Relaxed surfaces of Sr3Ga2O6 (R3c)

Miller indices refer to the conventional cell with roughly a = 11.4 Å, c = 28.2 Å. A slab's termination, or an adsorbate's site, needn't be the most stable one. Unless it was free, the lattice is the bulk crystal's, which may come from another functional.

A (0001) slab (24 Ga, 72 O and 36 Sr atoms), relaxed in r2SCAN with the first 70 atoms held:
132
Lattice="11.425 0 0 -5.7125 9.8943 0 0 0 33.9413" pbc="T T F"
Sr 5.712 3.298 12.182
Ga 0.088 3.577 12.386
Ga -2.659 8.03 12.386
Ga 2.571 8.182 12.386
O -0.05 1.787 12.734
O -4.14 9.044 12.734
O 4.189 8.958 12.734
O 1.847 3.94 12.902
O -3.224 6.325 12.902
O 1.377 9.524 12.902
Sr 2.849 1.46 13.224
Sr 8.736 1.737 13.224
Sr 5.552 6.697 13.224
O -1.165 4.105 13.654
O 2.741 6.833 13.654
O -1.575 8.851 13.654
O 5.281 1.529 13.949
O 7.46 3.809 13.949
O 4.396 4.556 13.949
Ga -2.66 5.066 14.188
Ga 2.655 5.058 14.188
Ga 0.005 9.665 14.188
Sr 0 0 14.398
O 9.414 0.911 15.473
O 1.794 1.286 15.473
O 5.929 7.697 15.473
Sr 0.115 3.193 15.584
Sr 5.712 3.298 15.625
Sr -3.005 8.198 15.584
Sr 2.889 8.398 15.584
O 1.712 5.03 15.758
O -2.212 5.897 15.758
O 0.5 8.862 15.758
Sr 0 6.596 16.869
Ga 2.659 1.433 17.073
Ga 8.854 1.586 17.073
Ga 5.624 6.875 17.073
O 4.14 2.447 17.42
O 7.236 2.361 17.42
O 5.762 5.085 17.42
O -1.377 2.928 17.588
O 3.865 7.238 17.588
O -2.488 9.623 17.588
Sr 5.873 0.101 17.91
Sr 2.864 4.758 17.91
Sr 8.401 5.035 17.91
O 8.684 0.237 18.34
O 1.575 2.255 18.34
O 6.878 7.403 18.34
O 0.431 4.828 18.635
O -1.747 7.107 18.635
O 1.316 7.854 18.635
Ga -0.005 3.068 18.874
Ga -3.053 8.364 18.874
Ga 3.057 8.356 18.874
Sr 5.712 3.298 19.084
O 5.496 1.101 20.159
O 7.723 4.209 20.159
O 3.918 4.584 20.159
Sr 3.005 1.601 20.27
Sr 8.536 1.801 20.27
Sr 5.597 6.492 20.27
Sr 0 6.596 20.311
O -0.5 2.265 20.444
O 4.001 8.329 20.444
O -3.501 9.195 20.444
Sr 0 0 21.555
Ga 5.801 0.279 21.759
Ga 3.053 4.731 21.759
Ga 8.283 4.884 21.759
Sr 0 6.596 6.597
O 1.269 4.718 7.118
O -2.261 6.436 7.118
O 0.992 8.634 7.118
Ga 5.937 0.129 7.89
Ga 2.856 4.689 7.89
Ga 8.345 5.077 7.89
O 4.216 0.371 8.26
O 8.996 3.465 8.26
O 3.926 6.058 8.26
Sr 0.185 2.77 8.753
Sr -3.406 8.349 8.753
Sr 3.221 8.669 8.753
O 7.058 0.835 9.091
O 2.907 3.364 9.091
O 7.173 5.695 9.091
O 1.652 0.819 9.351
O 9.889 1.021 9.351
O 5.596 8.054 9.351
Ga 3.302 1.564 9.507
Ga 8.42 2.078 9.507
Ga 5.416 6.253 9.507
O -0.051 4.258 10.69
O 2.05 7.721 10.69
O -1.999 7.81 10.69
Sr 0 0 10.994
Sr -2.385 5.118 10.957
Sr 2.473 5.27 10.957
Sr -0.088 9.401 10.957
O 4.202 1.531 11.071
O 7.998 2.874 11.071
O 4.937 5.49 11.071
O -1.475 5.5 22.033
O 1.687 5.867 22.033
O -0.212 8.422 22.033
O 7.605 0.575 22.2
O 2.408 3.021 22.2
O 7.124 6.298 22.2
Sr -0.173 3.385 22.696
Sr 2.867 8.052 22.696
Sr -2.694 8.352 22.696
O 4.648 1.067 23.061
O 8.177 3.492 23.061
O 4.313 5.336 23.061
O 1.708 0.54 23.42
O 10.103 1.209 23.42
O 5.326 8.145 23.42
Ga 8.329 1.67 23.585
Ga 2.994 1.846 23.585
Ga 5.815 6.379 23.585
Sr 0 6.596 23.646
Sr 5.712 3.298 24.308
O 0.013 4.515 24.796
O -1.809 7.625 24.796
O 1.796 7.648 24.796
Sr 0 0 24.91
O 7.248 1.514 25.021
O 3.4 2.86 25.021
Sr 2.35 5.043 25.038
Sr -2.52 5.337 25.038
O 6.49 5.52 25.021
Sr 0.17 9.408 25.038

A (11-20) slab (24 Ga, 72 O and 36 Sr atoms), relaxed in r2SCAN with the first 44 atoms held:
132
Lattice="11.4611 0 0 0.0721 16.1828 0 0 0 26.8401" pbc="T T F"
O 7.447 8.288 11.729
O 9.987 11.514 11.941
O 2.253 16.18 11.88
O 3.806 3.719 12.136
O 10.179 4.406 12.139
O 3.793 11.881 12.087
O 9.664 0.65 12.276
O 1.788 8.699 12.311
O 7.276 3.548 12.358
O 6.773 16.081 12.411
O 7.097 11.946 12.575
O 10.199 8.033 12.776
O 2.379 6.039 13.052
Ga 8.793 12.315 13.135
Ga 8.669 4.348 13.223
Ga 8.437 7.809 13.224
Ga 8.468 15.907 13.219
Sr 5.65 6.051 13.272
Sr 5.733 9.976 13.252
O 9.053 14.148 13.304
Sr 5.537 2.112 13.412
Sr 11.268 2.112 13.428
Sr 5.802 13.979 13.387
Sr 0.071 13.979 13.453
O 3.323 14.148 13.536
Ga 2.939 4.348 13.617
Sr 11.381 6.051 13.568
Ga 2.706 7.809 13.617
Sr 11.463 9.976 13.588
Ga 2.738 15.907 13.621
Ga 3.063 12.315 13.705
O 8.109 6.039 13.788
O 4.468 8.033 14.064
O 1.366 11.946 14.265
O 1.043 16.081 14.429
O 1.546 3.548 14.482
O 7.518 8.699 14.529
O 3.934 0.65 14.565
O 9.537 3.719 14.704
O 4.448 4.406 14.701
O 9.523 11.881 14.753
O 4.256 11.514 14.9
O 7.984 16.18 14.96
O 1.716 8.288 15.111
O 9.012 6.12 7.469
Sr 5.397 5.95 8.036
Sr 5.165 2.086 8.136
Sr 0.535 10.15 8.197
Sr 4.367 14.677 8.193
O 6.936 4.092 8.376
Ga 8.642 4.609 8.356
Ga 8.707 7.637 8.362
O 2.508 13.18 8.519
O 3.497 0.606 8.578
Ga 8.771 12.972 8.608
Ga 8.363 15.349 8.665
O 6.964 7.777 8.759
O 6.677 16.03 8.832
O 4.046 4.243 8.857
O 9.881 8.832 8.879
O 7.464 11.852 8.947
O 10.306 12.077 8.904
O 3.677 12.4 9.027
O 9.456 0.369 9.149
O 1.925 8.369 9.087
O 9.719 3.652 9.349
Sr 2.737 5.991 10.307
O 0.458 5.648 10.392
O 0.696 10.704 10.424
Sr 5.608 12.111 10.39
Sr 11.372 0.032 10.518
Sr 2.838 1.963 10.538
Ga 6.14 8.069 10.454
Sr 8.488 10.243 10.458
O 5.54 1.715 10.607
Ga 11.105 4.063 10.567
O 5.208 6.509 10.612
Sr 0.083 7.999 10.608
Sr 2.97 9.973 10.609
Ga 11.145 12.187 10.598
Sr 8.436 1.999 10.679
Sr 5.667 4.101 10.654
O 5.425 9.704 10.657
O 5.083 14.531 10.652
Ga 5.948 16.102 10.674
O 0.444 2.448 10.902
Sr 2.733 13.84 10.931
O 0.272 13.828 11.078
O 6.003 13.828 15.762
O 6.174 2.448 15.938
Sr 8.464 13.84 15.909
O 11.271 1.715 16.233
Sr 2.706 1.999 16.161
Sr 11.397 4.101 16.186
O 10.939 6.509 16.228
Sr 5.813 7.999 16.232
O 11.155 9.704 16.183
Sr 8.701 9.973 16.231
Ga 5.414 12.187 16.242
O 10.813 14.531 16.188
Ga 0.217 16.102 16.166
Sr 5.642 0.032 16.322
Sr 8.569 1.963 16.303
Ga 5.375 4.063 16.273
O 6.188 5.648 16.448
Ga 0.409 8.069 16.386
Sr 2.757 10.243 16.382
O 6.427 10.704 16.416
Sr 8.468 5.991 16.533
Sr 11.338 12.111 16.451
O 3.989 3.652 17.491
O 3.725 0.369 17.691
O 7.656 8.369 17.753
O 9.408 12.4 17.813
O 1.733 11.852 17.894
O 4.576 12.077 17.936
O 9.777 4.243 17.983
O 4.151 8.832 17.961
O 0.946 16.03 18.008
O 1.233 7.777 18.081
Ga 3.041 12.972 18.232
Ga 2.632 15.349 18.175
O 9.228 0.606 18.263
O 8.239 13.18 18.322
O 1.205 4.092 18.464
Ga 2.911 4.609 18.484
Ga 2.976 7.637 18.478
Sr 6.266 10.15 18.643
Sr 10.098 14.677 18.647
Sr 10.895 2.086 18.704
Sr 11.128 5.95 18.804
O 3.281 6.12 19.371

A (01-12) slab (24 Ga, 72 O and 36 Sr atoms), relaxed in r2SCAN with the first 64 atoms held:
132
Lattice="11.4611 0 0 0 11.425 0 0 0 31.5828" pbc="T T F"
Sr 5.697 2.689 12.068
Sr 11.427 3.024 12.068
Sr 2.828 0 12.173
Sr 8.559 5.712 12.173
Sr 2.734 5.828 12.235
Sr 8.465 11.31 12.235
Sr 5.537 8.576 12.295
Sr 11.268 8.561 12.295
O 6.17 6.144 12.655
O 0.44 10.994 12.655
O 9.951 1.377 13.606
O 4.22 4.336 13.606
O 1.546 7.507 13.731
O 7.276 9.631 13.731
O 9.537 7.285 13.902
O 3.806 9.852 13.902
O 3.757 1.523 13.972
O 7.06 2.011 14.038
O 1.33 3.702 14.038
O 9.487 4.189 13.972
Sr 5.657 0 14.164
Ga 11.083 0.005 14.231
Ga 5.353 5.708 14.231
Sr 11.388 5.712 14.164
Ga 8.757 2.571 14.407
Ga 3.027 3.142 14.407
Ga 2.939 8.372 14.531
Ga 8.669 8.766 14.531
O 4.448 7.288 14.589
O 10.179 9.85 14.589
O 0.444 0.5 15.791
O 6.174 5.212 15.791
Sr 2.857 0.16 16.103
Sr 5.765 2.823 16.071
Sr 0.035 2.889 16.071
Sr 8.588 5.552 16.103
O 9.017 2.741 16.24
O 3.287 2.972 16.24
O 8.109 8.201 16.222
Sr 11.381 8.42 16.234
Sr 5.65 8.717 16.234
O 2.379 8.936 16.222
O 11.002 5.929 16.58
O 5.272 11.209 16.58
Ga 8.432 2.655 17.998
Ga 2.701 3.057 17.998
Ga 2.706 8.372 17.992
Ga 8.437 8.765 17.992
Ga 6.107 0.088 18.173
O 6.737 1.847 18.172
O 1.007 3.865 18.172
Ga 0.376 5.624 18.173
O 4.468 7.924 18.216
O 10.199 9.213 18.216
Sr 0.049 0 18.283
O 2.217 1.316 18.272
O 7.948 4.396 18.272
Sr 5.779 5.712 18.283
O 1.716 6.878 18.471
O 7.447 10.26 18.471
O 9.7 1.712 18.924
O 3.97 4.001 18.924
O 7.518 7.46 18.882
O 1.788 9.678 18.882
Sr 11.437 7.918 7.934
O 8.51 3.251 8.046
O 6.027 5.737 8.044
O 3.058 8.783 7.953
Sr 11.127 3.227 8.118
O 9.192 8.247 8.135
Sr 5.917 3.115 8.21
Sr 5.409 8.07 8.248
Sr 3.061 11.412 8.237
O 1.895 2.179 8.252
Sr 8.397 5.808 8.448
O 5.219 0.719 8.534
O 10.993 5.614 8.48
O 6.744 9.717 9.597
Ga 2.622 8.511 9.735
Ga 8.412 8.803 9.728
Ga 8.498 2.667 9.805
Ga 2.565 2.938 9.841
Ga 6.146 0.02 9.941
O 10.26 2.225 10.129
O 4.334 3.446 10.1
Ga 0.379 5.793 10.106
O 1.018 7.566 10.089
O 2.074 10.228 10.138
Sr 0.023 0.088 10.345
O 7.496 1.238 10.42
O 1.676 4.528 10.371
Sr 5.592 5.616 10.362
O 7.678 7.211 10.364
O 7.507 4.034 10.608
O 3.971 7.568 10.601
O 9.645 9.762 10.757
O 1.788 1.786 11.044
O 11.038 5.704 11.735
O 5.427 11.381 11.671
O 5.357 0.029 19.87
O 11.091 5.719 19.871
Sr 0.032 8.249 20.069
Sr 5.698 8.78 20.178
Sr 2.844 0.06 20.303
Sr 5.717 2.569 20.287
Sr 11.433 2.913 20.28
Sr 8.624 5.588 20.335
Sr 8.551 11.404 20.318
Sr 2.77 5.813 20.415
O 0.473 0.571 20.587
O 5.05 6.545 20.741
O 10.156 9.873 21.4
O 6.871 4.367 21.458
O 7.403 1.52 21.84
O 1.596 3.97 21.805
O 9.775 3.831 21.926
Ga 5.505 5.328 21.941
O 1.577 7.466 21.913
O 7.307 9.632 21.932
O 3.897 9.662 21.89
O 3.949 1.759 21.951
O 9.472 7.154 22.109
Ga 8.85 8.787 22.067
Ga 11.287 11.237 22.107
Ga 8.929 2.325 22.319
Ga 3.132 3.269 22.339
Ga 2.293 9.046 22.353
Sr 11.332 5.65 22.474
Sr 5.609 11.341 22.46
O 10.06 0.989 22.787
O 4.095 4.712 22.86
O 1.213 10.365 22.919

A (11-23) slab (36 Ga, 108 O and 54 Sr atoms), relaxed in r2SCAN with the first 82 atoms held:
198
Lattice="11.4611 0 0 -5.7666 18.9516 0 0 0 29.9846" pbc="T T F"
O 6.941 12.532 11.95
Ga -0.412 1.621 12.117
Sr 5.646 1.747 12.179
O 4.113 10.047 12.174
O 5.214 14.922 12.151
O 7.583 9.919 12.423
Ga -3.011 11.527 12.36
Ga 2.72 11.17 12.529
Sr 5.692 5.283 12.584
Sr 2.801 14.747 12.578
O 3.477 0.552 12.73
Sr -0.038 4.98 12.728
O 10.419 0.03 12.867
O 1.21 10.215 13.044
Ga 2.957 18.176 13.055
O 0.387 14.61 13.17
Ga -2.774 17.813 13.227
Sr 5.732 8.609 13.332
O 1.438 7.126 13.415
Ga 0.306 8.633 13.394
O 7.455 0.473 13.489
O 0.334 2.455 13.562
O -1.079 17.156 13.729
O 7.632 7.15 13.809
O 3.28 12.403 13.817
Sr 0.008 12.21 13.921
Sr 2.83 2.593 13.971
Sr 5.738 11.941 14.048
O 3.441 16.719 14.045
Sr 8.655 2.515 14.076
O 4.329 6.737 14.076
O -2.451 11.738 14.131
Ga -0.448 15.566 14.48
O -4.042 17.355 14.467
O 5.219 2.409 14.59
Ga 2.632 6.388 14.649
Sr 5.61 15.533 14.618
O 7.169 4.45 14.678
O -1.402 5.208 14.798
O 1.902 4.739 14.947
Ga 8.362 5.872 14.892
O -0.516 8.851 15.017
Sr 8.532 9.292 15.154
Sr 0.121 0.069 15.297
Sr 5.852 0.056 15.303
O -1.789 14.56 15.285
O 6.117 9.836 15.424
Ga -2.778 13.004 15.49
O 6.921 13.504 15.501
Ga 2.952 12.648 15.657
Sr 0.001 3.443 15.771
Ga 6.036 3.476 15.829
O 3.871 14.209 15.905
O 0.298 16.151 16.043
O 9.843 1.636 16.146
O 1.19 12.339 16.052
O 1.852 1.909 16.205
Sr -0.107 6.81 16.29
Sr 5.623 6.87 16.262
O 2.372 7.017 16.379
Sr 2.794 16.379 16.41
Sr -2.842 16.51 16.416
O 8.102 6.808 16.478
O 3.942 11.502 16.729
O 5.183 16.975 16.661
O 6.941 2.2 16.828
O -1.86 12.203 16.852
O 5.214 4.59 17.029
Ga 5.282 10.241 16.995
Sr -0.121 10.368 17.057
O -1.654 18.667 17.052
Ga 8.45 1.196 17.238
O 1.816 18.539 17.301
Ga 2.72 0.839 17.407
Sr 2.801 4.416 17.456
Sr -0.074 13.903 17.462
O -2.289 9.172 17.608
Sr 5.656 13.6 17.605
O 4.652 8.65 17.745
Ga 2.957 7.845 17.933
O -4.557 18.835 17.922
O 0.387 4.279 18.047
O 6.428 1.814 7.725
Sr 8.19 5.668 7.697
Sr 0.164 15.6 8.095
O 6.063 5.66 8.395
Sr 5.819 15.148 8.357
O 3.331 10.838 8.476
O 1.529 17.756 8.516
Sr 5.728 18.739 8.489
Ga -2.623 9.345 8.556
O -1.083 10.219 8.617
O -0.058 13.379 8.58
Ga 6.445 0.399 8.715
O 7.515 10.522 8.652
O -4.087 17.17 8.681
O 8.979 7.585 8.752
Ga 3.021 9.154 8.789
O 9.349 4.049 8.871
Sr -2.241 12.323 8.935
O 2.594 3.02 9.103
Sr 5.365 3.48 9.078
O 4.606 8.371 9.057
Sr 2.547 12.913 9.131
O 4.449 16.954 9.188
Sr 0.063 3.29 9.458
Ga 5.312 6.763 9.612
O 5.055 13.292 9.614
O 1.668 8.438 9.684
Ga 2.687 16.858 9.699
O 1.887 15.219 9.783
Sr -0.289 6.959 9.861
O -3.936 14.626 9.911
O -1.262 16.004 9.897
Sr 5.565 10.64 10.038
Ga -3.057 16.28 9.979
O 5.34 0.405 10.154
O 3.969 5.711 10.42
Sr 2.882 0.941 10.476
O 0.347 0.985 10.484
Ga 2.803 4.286 10.461
O 1.127 5.043 10.625
Sr 0.242 10.354 10.588
Ga 8.716 4.089 10.656
Sr -0.197 13.918 10.943
Ga 6.159 13.845 11.02
O 6.975 3.637 11.064
O 9.532 5.628 11.235
O 6.021 7.295 11.22
O -1.569 11.976 11.297
O 1.826 12.32 11.325
O 2.449 17.388 11.439
O -3.397 17.282 11.497
Sr -0.046 17.347 11.524
O 9.851 2.897 11.611
Sr 3.038 7.692 11.624
Sr 8.437 7.745 11.619
Sr 5.626 17.23 11.565
O 3.753 3.232 11.659
O -0.596 8.375 11.792
Ga 8.701 7.472 18.094
O 6.187 11.279 18.243
Sr -0.001 17.2 18.222
O -4.314 15.851 18.31
Ga 5.983 17.3 18.292
O 1.685 9.059 18.39
O -1.133 6.678 18.455
O 1.765 15.59 18.512
Sr -0.115 2.023 18.738
O 3.345 2.032 18.652
O -1.524 15.271 18.819
Sr -2.873 11.054 18.93
Sr 2.664 11.381 18.895
O 8.938 1.398 18.974
O 3.586 6.456 19.016
O 7.231 7.243 19.113
Sr 5.783 1.823 19.218
O -0.452 10.961 19.319
Ga -0.435 5.205 19.427
O 4.166 13.655 19.561
Sr 5.835 5.16 19.696
Ga -3.149 15.247 19.673
Ga 2.552 14.548 19.798
O 1.237 13.197 19.868
O 5.213 17.563 19.956
O 9.859 4.012 20.239
Sr -0.089 8.386 20.304
Sr 4.964 8.402 20.271
O 7.199 13.931 20.285
Sr 2.802 18.1 20.257
O -0.147 18.409 20.321
Ga 2.859 2.314 20.467
Ga 8.833 2.479 20.527
O 7.197 3.282 20.591
O 4.002 3.709 20.636
Sr 5.925 11.81 20.646
O 1.073 2.394 20.695
O 0.537 6.062 20.661
O 7.087 9.735 20.733
O 3.889 10.619 20.829
Ga 0.072 11.9 20.799
Ga 7.675 8.018 20.882
Sr 5.247 15.347 20.931
Ga -1.837 18.154 20.883
O -2.599 16.525 21.044
Sr -0.259 15.018 21.095
O 2.817 15.748 21.18
Sr 2.677 5.749 21.26
O -2.117 7.553 21.317
O 2.981 0.615 21.375
O 9.577 1.12 21.521
O 6.498 6.695 21.546
Sr 0.389 0.427 21.665
Ga 2.571 9.761 21.704
O 0.963 10.483 21.671
O -1.01 13.009 21.655
Sr 8.603 5.394 21.838
O 2.941 8.054 21.822
